Relaxed structures from a DFT study of an O vacancy near the interface of HfO2/SiO2 on Si(001)

They can include metastable forms and reference structures, such as a clean host or a free molecule. Learned potentials proposed many of the starting structures, and made any amorphous part.

A periodic cell (H4Hf33O129Si122, charge +2), relaxed in r2SCAN:
288
Lattice="10.8885 0 0 0 10.8885 0 1.0762 -0.3654 37.9438" pbc="T T T"
O 2.846 2.74 0.111
O 8.316 8.12 0.163
Si 4.032 3.859 0.287
Si 9.455 9.28 0.265
Si 1.593 1.742 0.435
Si 1.999 7.062 0.383
Si 4.095 9.394 0.396
Si 7.192 6.995 0.509
Si 7.506 1.805 0.578
Si 9.176 3.591 0.6
Si 0.242 8.169 1.54
Si 2.832 0.061 1.606
Si 8.489 0.036 1.718
Si 5.674 2.797 1.652
Si 3.036 5.48 1.713
Si 5.628 8.226 1.738
Si 8.311 5.404 1.788
Si 0.102 2.792 1.851
Si 4.271 1.395 2.97
Si 9.784 6.816 2.99
Si 1.532 9.553 2.993
Si 7.033 9.598 3.044
Si 1.563 4.185 3.065
Si 4.346 6.827 3.121
Si 9.789 1.319 3.191
Si 6.929 4.127 3.151
Si 5.635 0.057 4.379
Si 8.354 2.735 4.432
Si 2.933 2.765 4.365
Si 0.221 5.522 4.432
Si 2.917 8.216 4.376
Si 8.408 8.193 4.359
Si 0.266 -0.023 4.486
Si 5.654 5.496 4.525
Si 1.614 1.404 5.779
Si 6.985 1.397 5.773
Si 4.258 4.111 5.788
Si 9.739 4.124 5.763
Si 1.573 6.88 5.773
Si 7.065 6.867 5.795
Si 9.74 9.529 5.782
Si 4.289 9.573 5.752
Si 8.373 0.035 7.097
Si 2.962 0.053 7.149
Si 0.224 2.766 7.117
Si 5.644 2.766 7.129
Si 2.921 5.508 7.117
Si 5.671 8.227 7.123
Si 8.404 5.487 7.152
Si 0.214 8.199 7.152
Si 4.322 1.416 8.515
Si 9.726 1.402 8.459
Si 7.008 4.122 8.483
Si 1.576 4.154 8.473
Si 4.301 6.848 8.475
Si 9.757 6.849 8.525
Si 1.576 9.572 8.488
Si 7.038 9.588 8.483
Si 11.068 0.032 9.818
Si 2.963 2.826 9.824
Si 8.362 2.751 9.834
Si 5.657 5.488 9.842
Si 2.961 8.224 9.838
Si 5.711 0.065 9.853
Si 11.121 5.487 9.865
Si 8.382 8.23 9.857
Si 1.566 1.436 11.073
Si 9.71 4.128 11.17
Si 1.603 6.866 11.204
Si 7.001 6.866 11.188
Si 4.365 9.58 11.177
Si 7.042 1.406 11.268
Si 4.329 4.146 11.256
Si 9.715 9.596 11.251
Si 2.99 0.144 12.38
Si 11.069 2.716 12.445
Si 8.37 5.521 12.523
Si 11.124 8.231 12.549
Si 5.696 2.776 12.639
Si 2.984 5.557 12.591
Si 5.693 8.22 12.603
Si 8.345 0.027 12.689
Si 1.541 4.109 13.722
Si 1.69 9.658 13.711
Si 4.296 1.369 13.923
Si 9.734 6.883 13.894
Si 9.785 1.393 13.953
Si 7.061 4.181 13.971
Si 4.295 6.937 14.032
Si 6.995 9.543 14.116
Si 0.59 0.247 15.125
Si 2.643 2.575 15.058
Si 10.943 5.278 15.056
Si 8.746 3.076 15.2
Si 3.301 8.784 15.159
Si 5.091 10.439 15.223
Si 5.924 5.794 15.279
Si 8.233 7.927 15.4
O 1.59 1.448 15.614
O 9.858 4.19 15.721
O 7.087 6.827 15.805
H 0.809 5.946 16.144
O 3.077 3.36 16.427
O 11.248 10.304 16.535
H 5.366 -0.04 16.635
O 8.135 2.399 16.576
O 2.482 8.587 16.616
O 5.248 5.269 16.676
O 8.937 8.283 16.871
Si 1.358 9.405 17.449
Si 2.569 3.51 17.941
O 1.086 4.214 18.015
Si 7.941 2.862 18.094
O 9.961 6.147 18.066
Si 9.776 7.755 18.144
Si 5.325 4.691 18.156
O 6.481 3.543 18.262
O 11.245 8.419 18.27
O 2.184 10.31 18.527
O 9.29 3.663 18.558
Si 10.542 4.729 18.599
O 2.493 2.072 18.661
O 3.824 4.282 18.652
O 7.85 1.547 19.055
O 5.853 5.777 19.255
Si 2.036 0.75 19.42
O 8.954 8.195 19.542
O 11.301 0.918 19.692
O 6.448 10.221 19.854
Si 7.426 0.565 20.218
O 10.832 4.939 20.187
O 9.016 -0.183 20.53
Si 6.385 5.383 20.731
O 2.84 0.599 20.819
O 7.823 4.679 20.848
Si 10.349 0.864 20.947
Si 8.986 9.003 20.927
Hf 5.74 8.925 21.195
O 5.345 4.346 21.459
O 6.401 6.85 21.469
O 7.124 1.188 21.647
O 9.885 2.274 21.584
Hf 9.662 4.374 21.556
O 3.975 8.206 21.612
O 3.115 5.734 21.701
O 10.128 8.712 21.941
O 7.67 8.894 21.927
O 2.982 3.124 22.173
Si 3.926 4.421 22.186
O 1.433 7.658 22.224
O 10.98 0.189 22.253
Si 2.935 7.203 22.342
O 9.29 6.114 22.62
O 5.22 10.368 22.558
Hf 3.241 1.002 22.696
O 11.062 4.325 23.126
Hf 0.673 9.237 23.207
Hf 7.586 7.03 23.275
O 2.582 9.957 23.293
Hf 6.625 0.888 23.578
O 1.628 1.74 23.58
O 4.963 1.961 23.641
Hf 10.475 1.634 23.818
O 3.935 4.641 23.832
O 8.45 2.198 23.92
O 6.864 5.245 23.879
O 3.341 7.293 23.991
O 5.817 7.716 24.06
Hf 1.909 3.745 24.163
Hf 4.398 9.276 24.231
Hf 10.428 6.025 24.332
O 10.571 -0.158 24.707
O 11.408 7.882 24.726
O 8.704 7.44 24.918
O 6.299 10.166 24.851
Hf 5.114 5.928 24.983
O 3.777 0.296 25.116
Hf 7.664 3.722 25.117
O 1.343 5.486 25.213
O 11.151 2.862 25.284
O 9.245 4.865 25.305
O 6.697 1.638 25.584
Hf 4.629 2.209 25.762
O 2.791 2.98 25.849
O 5.646 4.031 25.834
Hf 2.129 7.282 25.969
O 3.685 8.742 26.077
O 3.736 5.972 26.428
O 6.63 6.3 26.424
O 8.628 9.756 26.627
Hf 6.841 -0.181 26.781
Hf 10.546 10.477 26.754
O 1.492 0.757 26.909
Hf 8.161 7.645 26.872
O 1.263 9.123 26.872
Hf 3.051 10.459 26.965
O 7.837 3.635 27.101
O 9.934 1.463 27.151
Hf 0.919 2.677 27.2
O 4.771 0.841 27.368
O 6.464 8.849 27.572
O 10.068 7.431 27.697
Hf 6.477 4.884 27.962
O 1.976 6.875 28.023
O 10.349 4.009 28.167
O 7.292 1.083 28.298
O 2.242 3.733 28.305
O 4.904 3.599 28.4
Hf 8.849 2.487 28.486
Hf 3.363 5.435 28.475
O 8.02 6.158 28.523
O 10.541 10.16 28.846
O 5.164 6.386 28.877
Hf 0.882 8.475 28.932
O 2.789 9.637 28.877
Hf 9.894 5.783 29.008
Hf 5.582 1.822 29.278
O 0.847 1.847 29.355
Hf 5.686 8.349 29.422
O 7.274 3.462 29.526
O 5.355 10.493 29.718
O 3.664 1.484 29.878
O 11.052 6.986 30.118
Hf 2.3 2.953 30.23
O 2.834 5.085 30.344
O 9.275 1.873 30.358
O 7.329 8.182 30.352
Hf 10.859 0.416 30.586
Hf 3.526 10.35 30.581
O 9.527 4.676 30.818
O 0.989 9.353 30.844
O 4.373 8.488 30.936
O 5.823 2.429 31.285
Hf 7.894 3.203 31.505
O 1.873 0.853 31.613
O 1.03 3.682 31.701
Si 7.693 8.362 31.93
O 3.494 3.379 32.039
Si 10.566 4.498 32.053
O 7.025 4.896 32.105
O 9.173 7.815 32.125
Hf 11.175 7.894 32.176
O 9.855 0.004 32.257
O 2.385 7.208 32.261
O 7.444 9.901 32.327
Si 4.783 2.562 32.542
Hf 2.526 5.186 32.49
O 11.224 5.838 32.639
O 7.796 1.637 32.669
O 6.487 7.553 32.748
O 3.115 9.82 32.721
O 4.175 1.084 32.867
Si 8.395 0.178 32.961
Si 2.658 0.461 33.025
O 4.683 5.938 32.958
Hf 4.028 7.955 33.016
O 9.715 3.589 33.114
Si 6.338 5.914 33.125
O 5.404 3.277 33.856
O 11.143 8.735 33.938
O 1.84 0.775 34.334
O 2.404 5.192 34.429
O 7.139 5.819 34.531
O 8.262 0.017 34.578
Si 9.941 3.426 34.797
O 3.362 7.605 34.83
O 11.477 2.888 35.089
O 9.208 7.462 35.215
O 3.454 2.507 35.309
O 8.745 2.478 35.265
O 9.583 4.907 35.312
Si 5.086 2.759 35.4
Si 10.699 8.139 35.38
O 6.168 1.522 35.508
Si 1.917 1.949 35.477
Si 8.436 6.062 35.505
Si 2.386 6.439 35.47
Si 7.782 1.2 35.588
O 11.763 6.963 35.696
O 5.43 3.786 36.608
O 10.783 9.228 36.597
O 1.839 1.258 36.929
O 2.818 5.888 36.923
O 7.816 6.018 36.993
O 8.128 0.761 37.084
H 5.814 9.595 37.121
H 10.728 3.642 37.207
O 4.094 7.887 37.852

A periodic cell (H4Hf33O129Si122, charge +1, net moment 1 μB), relaxed in r2SCAN:
288
Lattice="10.8885 0 0 0 10.8885 0 1.0762 -0.3654 37.9438" pbc="T T T"
O 2.865 2.758 0.115
O 8.321 8.136 0.157
Si 9.471 9.286 0.241
Si 4.048 3.877 0.274
Si 1.609 1.757 0.412
Si 2.012 7.065 0.368
Si 4.104 9.406 0.388
Si 7.21 6.991 0.47
Si 7.526 1.82 0.558
Si 9.194 3.603 0.583
Si 0.249 8.169 1.524
Si 2.838 0.073 1.594
Si 5.686 2.803 1.636
Si 8.499 0.042 1.697
Si 3.044 5.487 1.708
Si 5.639 8.22 1.712
Si 0.113 2.794 1.836
Si 8.319 5.411 1.773
Si 4.277 1.405 2.957
Si 9.788 6.823 2.978
Si 1.534 9.559 2.977
Si 7.037 9.6 3.021
Si 6.934 4.134 3.137
Si 1.568 4.189 3.055
Si 4.353 6.836 3.11
Si 9.792 1.325 3.176
Si 8.406 8.197 4.346
Si 5.635 0.056 4.361
Si 8.354 2.738 4.419
Si 2.934 2.768 4.357
Si 0.219 5.524 4.421
Si 2.917 8.221 4.364
Si 0.264 -0.021 4.474
Si 5.654 5.498 4.514
Si 4.286 9.578 5.742
Si 1.609 1.406 5.769
Si 6.981 1.398 5.76
Si 4.255 4.116 5.78
Si 9.735 4.127 5.754
Si 1.569 6.883 5.762
Si 7.061 6.872 5.785
Si 9.734 9.532 5.772
Si 8.362 0.035 7.089
Si 2.952 0.054 7.141
Si 0.215 2.765 7.109
Si 5.636 2.765 7.12
Si 2.91 5.509 7.11
Si 8.395 5.487 7.144
Si 0.205 8.199 7.143
Si 5.661 8.227 7.115
Si 4.308 1.419 8.508
Si 9.713 1.401 8.453
Si 6.997 4.122 8.477
Si 1.562 4.154 8.468
Si 9.744 6.849 8.519
Si 4.288 6.851 8.469
Si 1.564 9.573 8.482
Si 7.022 9.59 8.478
Si 11.053 0.032 9.814
Si 5.689 0.064 9.849
Si 8.347 2.747 9.831
Si 2.945 2.825 9.822
Si 5.638 5.485 9.835
Si 2.942 8.222 9.835
Si 11.101 5.481 9.862
Si 8.364 8.227 9.851
Si 1.547 1.435 11.076
Si 9.691 4.121 11.174
Si 1.582 6.861 11.2
Si 6.978 6.864 11.181
Si 4.338 9.582 11.178
Si 9.696 9.592 11.244
Si 7.017 1.407 11.265
Si 4.307 4.148 11.255
Si 2.96 0.141 12.393
Si 11.053 2.712 12.457
Si 8.335 5.51 12.518
Si 11.097 8.221 12.543
Si 5.666 2.774 12.64
Si 2.959 5.555 12.596
Si 5.663 8.216 12.596
Si 8.319 0.02 12.678
Si 1.525 4.109 13.741
Si 1.654 9.647 13.717
Si 4.266 1.374 13.934
Si 9.75 1.384 13.949
Si 9.699 6.87 13.879
Si 7.017 4.185 13.977
Si 4.262 6.946 14.037
Si 6.966 9.535 14.102
Si 0.542 0.226 15.131
Si 2.608 2.567 15.092
Si 10.907 5.274 15.059
Si 8.702 3.066 15.191
Si 3.271 8.798 15.176
Si 5.072 10.441 15.219
Si 5.869 5.794 15.301
Si 8.197 7.914 15.38
O 1.545 1.43 15.581
O 9.821 4.177 15.691
O 7.047 6.823 15.805
H 0.763 5.947 16.148
O 8.079 2.383 16.548
O 2.998 3.284 16.504
H 5.36 -0.044 16.628
O 2.474 8.632 16.64
O 11.224 10.312 16.555
O 5.153 5.295 16.687
O 8.932 8.292 16.815
Si 1.333 9.425 17.488
Si 2.459 3.474 18.011
O 0.991 4.211 18.031
O 9.899 6.151 18.035
Si 7.857 2.852 18.07
Si 9.738 7.759 18.115
O 6.39 3.53 18.195
Si 5.234 4.673 18.16
O 11.218 8.401 18.25
O 9.182 3.691 18.508
Si 10.444 4.734 18.626
O 2.138 10.325 18.58
O 3.74 4.256 18.672
O 2.318 2.071 18.789
O 7.703 1.526 18.994
O 5.787 5.731 19.268
O 8.873 8.23 19.459
Si 1.965 0.711 19.563
O 11.266 0.733 19.948
O 6.367 10.196 19.854
Si 7.321 0.572 20.197
O 10.732 4.982 20.198
O 8.888 -0.147 20.517
Si 6.304 5.356 20.758
Si 8.956 9.042 20.845
O 2.835 0.582 20.918
O 7.777 4.761 20.946
Si 10.171 0.933 21.081
Hf 5.706 8.889 21.202
O 9.66 2.417 21.27
O 5.272 4.289 21.462
O 6.269 6.83 21.475
O 6.99 1.213 21.613
Hf 9.643 4.409 21.649
O 3.087 5.708 21.721
O 3.937 8.211 21.718
O 10.23 8.835 21.7
O 7.683 8.818 21.881
Si 3.871 4.386 22.233
O 1.39 7.635 22.232
O 2.877 3.114 22.267
Si 2.875 7.17 22.374
O 10.566 0.339 22.522
O 5.214 10.313 22.559
O 9.344 6.173 22.736
Hf 3.121 0.99 22.833
O 10.999 4.343 23.223
Hf 7.574 6.953 23.208
Hf 11.461 9.194 23.216
O 2.462 9.932 23.302
Hf 6.562 0.825 23.541
O 4.914 1.935 23.624
O 1.48 1.714 23.705
O 8.459 2.035 23.939
O 3.918 4.627 23.867
O 6.858 5.167 23.871
O 3.285 7.254 24.017
O 5.785 7.655 24.05
Hf 1.819 3.754 24.189
Hf 4.348 9.197 24.174
Hf 10.416 1.456 24.335
Hf 10.319 5.95 24.624
O 11.355 7.792 24.71
O 8.617 7.465 24.836
O 6.208 10.128 24.84
O 10.691 10.46 24.866
Hf 7.55 3.587 25.044
Hf 5.124 5.901 25.006
O 3.7 0.292 25.051
O 1.366 5.478 25.248
O 11.098 3.042 25.427
O 6.646 1.61 25.539
Hf 4.587 2.169 25.744
O 5.627 3.981 25.836
O 2.758 2.942 25.871
Hf 2.113 7.262 25.967
O 3.692 8.729 26.047
O 6.676 6.242 26.419
O 3.759 5.993 26.455
O 8.545 9.717 26.518
O 9.797 5.995 26.583
Hf 8.284 7.558 26.821
Hf 6.773 10.609 26.751
O 1.439 0.696 26.891
O 9.867 1.338 26.897
O 1.315 9.056 26.9
Hf 10.469 10.236 26.895
Hf 3.012 10.424 26.934
O 7.989 3.692 26.953
O 4.731 0.813 27.337
Hf 1.018 2.633 27.26
O 6.439 8.789 27.56
Hf 6.569 4.883 27.964
O 1.91 6.799 28.031
O 10.017 8.024 27.953
O 7.286 1.055 28.2
O 10.417 3.836 28.193
O 2.332 3.735 28.314
Hf 8.9 2.394 28.354
O 4.975 3.601 28.401
Hf 3.412 5.448 28.474
O 8.096 6.137 28.589
Hf 10.026 5.794 28.7
O 5.241 6.348 28.874
O 2.818 9.66 28.879
O 10.661 10.322 28.934
Hf 0.89 8.469 28.998
Hf 5.641 1.82 29.237
O 0.969 1.846 29.361
O 7.358 3.399 29.414
Hf 5.761 8.315 29.41
O 5.429 10.475 29.701
O 3.751 1.481 29.886
O 11.075 6.912 30.077
Hf 2.404 2.957 30.231
O 9.326 1.826 30.256
O 7.398 8.2 30.348
O 2.918 5.089 30.357
Hf 10.941 0.473 30.637
Hf 3.613 10.342 30.551
O 9.596 4.622 30.715
O 4.407 8.453 30.9
O 0.987 9.33 30.899
O 5.885 2.477 31.239
Hf 7.984 3.224 31.401
O 1.988 0.844 31.619
O 1.097 3.656 31.676
Si 7.738 8.379 31.922
Si 10.617 4.481 31.951
O 7.092 4.903 32.047
O 3.554 3.374 32.057
O 9.201 7.815 32.169
Hf 11.192 7.847 32.155
O 9.914 0.064 32.303
O 2.426 7.196 32.262
O 7.496 9.924 32.309
Si 4.875 2.586 32.521
Hf 2.559 5.175 32.474
O 7.845 1.677 32.609
O 11.272 5.798 32.601
O 6.524 7.561 32.729
O 3.245 9.827 32.717
Si 8.43 0.218 32.935
O 4.293 1.106 32.891
O 4.744 5.923 32.934
Si 2.784 0.465 33.019
O 9.774 3.583 33.047
Hf 4.084 7.937 32.981
Si 6.399 5.909 33.075
O 5.473 3.314 33.846
O 11.208 8.714 33.919
O 1.944 0.77 34.323
O 2.45 5.191 34.423
O 7.206 5.814 34.484
O 8.26 0.052 34.552
Si 9.992 3.431 34.72
O 3.429 7.6 34.818
O 11.52 2.88 35.045
O 8.792 2.502 35.228
O 9.265 7.462 35.211
O 3.499 2.545 35.306
O 9.65 4.91 35.259
Si 1.969 1.962 35.442
Si 5.127 2.802 35.379
Si 10.758 8.137 35.357
O 6.204 1.567 35.519
Si 8.497 6.055 35.46
Si 2.445 6.444 35.451
Si 7.816 1.239 35.561
O 11.825 6.975 35.711
O 5.452 3.82 36.607
O 10.815 9.23 36.582
O 1.871 1.283 36.904
O 2.867 5.885 36.912
O 7.872 6 36.954
O 8.17 0.792 37.057
H 5.821 9.612 37.116
H 10.75 3.652 37.192
O 4.096 7.904 37.854

A periodic cell (H4Hf33O129Si122), relaxed in r2SCAN:
288
Lattice="10.8885 0 0 0 10.8885 0 1.0762 -0.3654 37.9438" pbc="T T T"
O 2.896 2.731 0.125
O 8.361 8.106 0.186
Si 4.068 3.865 0.265
Si 9.497 9.271 0.252
Si 1.63 1.74 0.412
Si 2.041 7.053 0.353
Si 4.149 9.385 0.4
Si 7.235 6.975 0.493
Si 7.547 1.806 0.558
Si 9.228 3.586 0.595
Si 0.292 8.161 1.53
Si 2.878 0.058 1.598
Si 5.72 2.801 1.642
Si 8.533 0.03 1.703
Si 3.074 5.475 1.704
Si 5.682 8.21 1.741
Si 8.359 5.394 1.788
Si 0.151 2.78 1.851
Si 4.327 1.387 2.963
Si 9.841 6.804 2.989
Si 1.588 9.54 2.989
Si 7.092 9.584 3.044
Si 1.619 4.169 3.067
Si 4.396 6.811 3.119
Si 9.839 1.302 3.186
Si 6.982 4.114 3.154
Si 5.694 0.046 4.379
Si 8.412 2.719 4.435
Si 2.994 2.751 4.372
Si 0.279 5.507 4.437
Si 2.977 8.203 4.38
Si 8.47 8.181 4.367
Si 0.323 -0.037 4.487
Si 5.709 5.483 4.53
Si 1.678 1.383 5.787
Si 7.051 1.377 5.783
Si 4.323 4.093 5.802
Si 9.803 4.103 5.772
Si 7.128 6.849 5.805
Si 1.641 6.86 5.781
Si 9.81 9.511 5.796
Si 4.357 9.556 5.759
Si 8.443 0.017 7.114
Si 0.291 2.745 7.133
Si 5.717 2.749 7.144
Si 2.989 5.491 7.136
Si 5.74 8.212 7.139
Si 3.031 0.033 7.161
Si 8.472 5.465 7.166
Si 0.289 8.177 7.168
Si 4.398 1.396 8.528
Si 9.802 1.377 8.486
Si 1.642 4.134 8.493
Si 7.087 4.096 8.511
Si 4.38 6.826 8.498
Si 9.833 6.821 8.54
Si 1.662 9.541 8.511
Si 7.117 9.565 8.506
Si 11.151 -0.004 9.838
Si 3.042 2.81 9.837
Si 5.793 0.05 9.873
Si 8.445 2.728 9.874
Si 0.299 5.46 9.899
Si 5.744 5.472 9.87
Si 3.048 8.195 9.878
Si 8.468 8.199 9.879
Si 1.652 1.408 11.078
Si 9.781 4.109 11.23
Si 1.678 6.83 11.241
Si 7.102 6.838 11.23
Si 4.472 9.554 11.208
Si 7.128 1.374 11.309
Si 4.409 4.131 11.274
Si 9.812 9.547 11.281
Si 3.078 0.117 12.384
Si 11.166 2.678 12.466
Si 3.068 5.531 12.63
Si 8.441 5.5 12.615
Si 5.827 8.213 12.648
Si 11.207 8.181 12.61
Si 8.446 -0.031 12.716
Si 5.78 2.772 12.659
Si 1.792 9.631 13.724
Si 1.648 4.045 13.757
Si 4.398 1.337 13.912
Si 9.881 1.341 13.958
Si 9.847 6.825 14.007
Si 4.391 6.949 14.037
Si 7.098 4.164 14.056
Si 7.175 9.478 14.21
Si 2.75 2.502 15.093
Si 11.04 5.162 15.121
Si 0.673 0.183 15.153
Si 8.789 2.98 15.21
Si 3.472 8.845 15.153
Si 5.264 10.452 15.206
Si 5.942 5.814 15.367
O 1.684 1.379 15.63
Si 8.395 7.828 15.615
O 9.929 4.068 15.713
O 7.167 6.78 15.867
H 0.934 5.783 16.209
O 3.218 3.268 16.449
O 8.149 2.237 16.523
O 11.323 10.193 16.525
H 5.467 -0.012 16.621
O 5.112 5.494 16.741
O 2.786 8.808 16.662
O 9.065 8.013 17.131
Si 1.47 9.332 17.455
O 6.649 3.836 17.938
O 0.692 8.012 17.943
Si 7.871 2.786 18.022
Si 2.7 3.345 17.98
O 1.174 3.934 18.049
O 10.145 5.793 18.058
Si 5.368 4.793 18.171
Si 10.118 7.4 18.241
O 9.315 3.355 18.531
O 2.665 1.867 18.609
O 3.933 4.179 18.679
Si 10.608 4.363 18.682
O 1.947 10.219 18.719
O 7.249 1.635 18.951
O 5.888 5.822 19.318
Si 1.989 0.734 19.526
O 9.856 7.735 19.828
O 11.354 1.179 19.899
O 6.42 10.178 19.88
Si 7.326 0.617 20.195
O 8.924 0.307 20.299
O 10.841 4.508 20.258
Si 6.405 5.598 20.84
O 2.839 0.587 20.876
Si 10.193 0.999 20.989
O 7.842 4.908 21.08
Hf 5.62 9.116 21.303
O 6.506 7.157 21.413
Si 10.221 7.219 21.368
O 6.832 1.21 21.608
O 5.242 4.698 21.557
O 2.838 5.842 21.583
O 3.771 8.286 21.552
Hf 9.693 4.516 21.835
O 1.023 7.796 21.807
O 9.929 2.382 21.86
O 2.958 3.221 22.177
Si 3.758 4.62 22.157
Si 2.604 7.339 22.161
O 10.599 0.071 22.266
O 9.52 8.266 22.455
O 4.758 10.506 22.603
Hf 3.099 1.073 22.747
O 7.05 9.438 22.679
O 11.301 4.876 23.127
Hf 7.414 7.501 23.311
Hf 11.18 9.296 23.345
O 2.184 9.979 23.283
Hf 6.487 0.647 23.509
O 1.399 1.867 23.487
O 4.862 1.947 23.657
O 3.713 4.875 23.796
O 6.723 5.475 23.848
O 2.852 7.455 23.814
Hf 10.282 1.597 23.88
O 8.255 1.88 23.927
O 8.995 4.524 23.927
O 5.499 7.74 24.035
Hf 1.8 3.831 24.127
Hf 4.03 9.281 24.154
O 11.24 7.757 24.712
O 10.5 -0.228 24.763
Hf 10.258 5.906 24.817
Hf 7.43 3.604 24.885
O 8.58 7.41 24.906
O 3.448 0.342 25.05
Hf 5.086 5.936 24.963
O 5.872 10.125 24.978
O 10.947 3.031 25.225
O 1.235 5.42 25.52
O 6.541 1.58 25.557
Hf 4.508 2.151 25.695
O 5.518 3.992 25.67
O 2.667 2.978 25.812
Hf 1.985 7.288 25.979
O 3.492 8.761 26.044
O 3.657 6.066 26.421
O 6.56 6.305 26.446
O 8.476 9.757 26.518
O 9.66 5.959 26.689
Hf 6.651 -0.247 26.756
O 7.868 3.733 26.825
Hf 10.367 10.446 26.845
O 1.327 0.787 26.902
Hf 8.174 7.585 26.898
O 1.101 9.122 26.878
Hf 2.874 10.478 26.93
O 9.821 1.481 27.024
Hf 0.848 2.731 27.117
O 4.62 0.786 27.33
O 6.408 8.787 27.603
Hf 6.453 4.9 27.91
O 1.825 6.891 28.048
O 9.845 7.923 28.101
O 7.18 1.108 28.208
O 10.302 3.902 28.208
O 4.874 3.572 28.278
O 2.191 3.761 28.269
Hf 8.767 2.503 28.354
Hf 3.271 5.481 28.41
O 7.931 6.135 28.636
Hf 9.874 5.831 28.815
O 5.109 6.34 28.86
O 2.653 9.702 28.876
O 10.493 10.337 28.898
Hf 11.62 8.508 28.985
Hf 5.52 1.845 29.191
O 0.837 1.879 29.372
O 7.221 3.48 29.402
Hf 5.668 8.291 29.411
O 5.312 10.462 29.672
O 3.641 1.497 29.868
O 11.027 6.92 30.136
Hf 2.286 2.975 30.179
O 9.183 1.885 30.259
O 2.833 5.098 30.323
O 7.291 8.197 30.385
Hf 3.507 10.352 30.523
Hf 10.816 0.507 30.595
O 9.485 4.657 30.761
O 4.304 8.459 30.893
O 11.723 9.367 30.888
O 5.787 2.493 31.216
Hf 7.863 3.237 31.391
O 1.88 0.852 31.613
O 1.009 3.694 31.656
Si 7.65 8.412 31.945
O 3.46 3.39 32.044
Si 10.528 4.498 31.979
O 7.025 4.93 32.082
Hf 11.111 7.864 32.147
O 9.117 7.856 32.195
O 9.821 0.129 32.298
O 2.341 7.21 32.258
O 7.409 9.962 32.313
Hf 2.47 5.188 32.437
Si 4.777 2.597 32.501
O 7.734 1.717 32.643
O 11.18 5.813 32.636
O 3.151 9.838 32.705
O 6.448 7.598 32.776
Si 8.344 0.259 32.935
O 4.199 1.12 32.878
O 4.68 5.946 32.94
Si 2.688 0.476 32.998
Hf 4.003 7.954 32.962
O 9.723 3.577 33.079
Si 6.33 5.94 33.102
O 5.4 3.307 33.832
O 11.16 8.718 33.932
O 1.886 0.781 34.33
O 2.401 5.199 34.402
O 7.149 5.839 34.514
O 8.207 0.067 34.556
Si 9.95 3.436 34.739
O 3.366 7.621 34.815
O 11.477 2.885 35.083
O 9.225 7.469 35.242
O 8.758 2.507 35.271
O 3.457 2.553 35.328
O 9.601 4.913 35.284
Si 5.084 2.805 35.369
Si 2.404 6.444 35.434
Si 10.726 8.133 35.364
O 6.165 1.576 35.533
Si 1.93 1.962 35.453
Si 8.452 6.062 35.476
Si 7.776 1.244 35.575
O 11.783 6.963 35.728
O 5.432 3.825 36.598
O 10.807 9.226 36.595
O 1.865 1.275 36.921
O 2.859 5.894 36.896
O 7.852 6.003 36.985
O 8.14 0.783 37.071
H 5.878 9.588 37.134
H 10.793 3.654 37.214
O 4.151 7.878 37.86
